Relaxed structures: Pnma Sb2Se3(100) on Amm2 BaTiO3(010)

1 cell of Sb2Se3(100) on 2 of BaTiO3(010), with [010] along [100]; the film is strained by −0.5% and −2.3% in the plane and +1.8% along its normal. The learned potential PET-MAD placed the film on the substrate, for up to three pairs of terminations. DFT then relaxed up to 6 Å on each side of the interface, with the rest of the substrate held and the rest of the film rigid, and the same atoms of each slab alone.

The interface (14 Ba, 42 O, 16 Sb, 24 Se and 14 Ti atoms), relaxed in r2SCAN+rVV10:
110
Lattice="3.9716 0 0 0 11.3665 0 0 0 57.6" pbc="T T F"
O 1.984 1.417 6.681
O 1.984 7.101 6.681
Ba 0.003 0.006 7.741
Ba 0.003 5.689 7.741
O 3.967 3.015 7.839
O 3.967 8.698 7.839
Ti 1.995 2.628 7.924
Ti 1.995 8.311 7.924
O 1.982 4.432 9.225
O 1.982 10.115 9.225
O 1.986 1.513 9.344
O 1.986 7.196 9.344
O 3.968 0.065 10.674
Ba 0.003 2.854 10.724
Ti 1.992 5.599 10.67
O 3.968 5.748 10.674
Ba 0.003 8.537 10.724
Ti 1.992 11.283 10.67
O 1.986 1.513 12.134
O 1.986 4.354 12.088
O 1.986 7.196 12.134
O 1.986 10.038 12.088
Ba 0 0.007 13.528
Ti 1.986 2.783 13.528
O 0 2.919 13.528
Ba 0 5.691 13.528
Ti 1.986 8.466 13.528
O 0 8.603 13.528
O 1.986 1.513 14.922
O 1.986 7.196 14.922
O 1.986 4.354 14.968
O 1.986 10.038 14.968
O 0 0.078 16.362
Ba 0 2.849 16.362
Ti 1.986 5.625 16.362
O 0 5.761 16.362
Ba 0 8.532 16.362
Ti 1.986 11.308 16.362
O 1.986 1.513 17.802
O 1.986 4.354 17.756
O 1.986 7.196 17.802
O 1.986 10.038 17.756
Ba 0 0.007 19.196
Ti 1.986 2.783 19.196
O 0 2.919 19.196
Ba 0 5.691 19.196
Ti 1.986 8.466 19.196
O 0 8.603 19.196
O 1.979 1.517 20.579
O 1.992 7.207 20.568
O 1.993 4.341 20.67
O 1.98 10.041 20.659
O 3.947 0.093 22.045
Ba 3.964 2.877 22.027
Ba 0.005 8.543 21.985
Ti 2.025 11.32 22.031
Ti 1.934 5.599 22.078
O 0.031 5.75 22.057
O 1.975 1.544 23.398
O 2 7.203 23.358
O 1.991 4.426 23.525
O 1.979 10.144 23.486
Ti 1.991 8.378 24.732
Ti 1.981 2.662 24.845
O 3.971 8.734 24.8
Ba 0.002 0.019 24.899
O 3.97 2.958 24.896
Ba 3.967 5.734 25.045
O 1.983 7.247 26.04
O 1.986 1.365 26.062
Se 1.982 4.204 27.446
Sb 3.965 2.434 28.081
Se 3.965 7.192 28.292
Se 1.983 0.457 29.379
Sb 1.98 6.146 29.696
Sb 3.967 9.784 30.377
Se 3.967 3.416 30.526
Se 1.983 8.277 31.527
Sb 1.981 1.69 31.695
Se 3.968 11.184 32.567
Se 1.98 5.458 33.479
Sb 3.967 7.23 34.283
Se 3.967 2.558 34.482
Se 1.984 9.156 35.426
Sb 1.982 3.919 35.683
Sb 3.97 0.053 36.395
Se 3.968 6.151 36.657
Se 1.986 1.387 37.612
Sb 1.985 8.091 37.81
Se 3.97 9.863 38.599
Se 1.984 4.178 39.579
Sb 3.969 2.409 40.387
Se 3.969 7.083 40.577
Se 1.98 0.48 41.534
Sb 1.982 5.727 41.777
Sb 3.965 9.588 42.51
Se 3.969 3.487 42.765
Se 1.977 8.245 43.716
Sb 1.98 1.551 43.91
Se 3.967 11.143 44.709
Se 1.98 5.458 45.687
Sb 3.962 7.271 46.525
Se 3.964 2.508 46.758
Se 1.988 9.168 47.667
Sb 1.977 3.976 47.887
Sb 3.968 0.272 48.824
Se 3.969 6.118 48.845
Sb 1.981 8.172 50.045
Se 1.982 1.518 50.082
Se 3.968 9.843 50.947

The strained slab of Pnma Sb2Se3(100) alone (16 Sb and 24 Se atoms), relaxed in r2SCAN+rVV10:
40
Lattice="3.9716 0 0 0 11.3665 0 0 0 38.4" pbc="T T F"
Se 1.973 4.183 7.386
Se 3.959 7.213 8.236
Sb 3.958 2.514 8.282
Se 1.973 0.471 9.473
Sb 1.973 5.973 9.502
Sb 3.958 9.679 10.425
Se 3.959 3.502 10.658
Se 1.973 8.213 11.545
Sb 1.971 1.601 11.803
Se 3.959 11.139 12.63
Se 1.98 5.468 13.567
Sb 3.967 7.239 14.37
Se 3.966 2.568 14.57
Se 1.983 9.165 15.514
Sb 1.982 3.928 15.771
Sb 3.97 0.062 16.482
Se 3.967 6.16 16.744
Se 1.986 1.396 17.7
Sb 1.985 8.1 17.898
Se 3.969 9.872 18.687
Se 1.984 4.187 19.667
Sb 3.969 2.418 20.475
Se 3.969 7.093 20.665
Se 1.979 0.489 21.621
Sb 1.981 5.736 21.865
Sb 3.964 9.597 22.597
Se 3.969 3.496 22.853
Se 1.977 8.255 23.804
Sb 1.979 1.56 23.998
Se 3.967 11.152 24.797
Se 1.98 5.468 25.775
Sb 3.962 7.28 26.612
Se 3.964 2.517 26.845
Se 1.988 9.177 27.754
Sb 1.977 3.985 27.975
Sb 3.968 0.281 28.911
Se 3.969 6.127 28.932
Sb 1.981 8.181 30.132
Se 1.981 1.528 30.17
Se 3.968 9.852 31.035
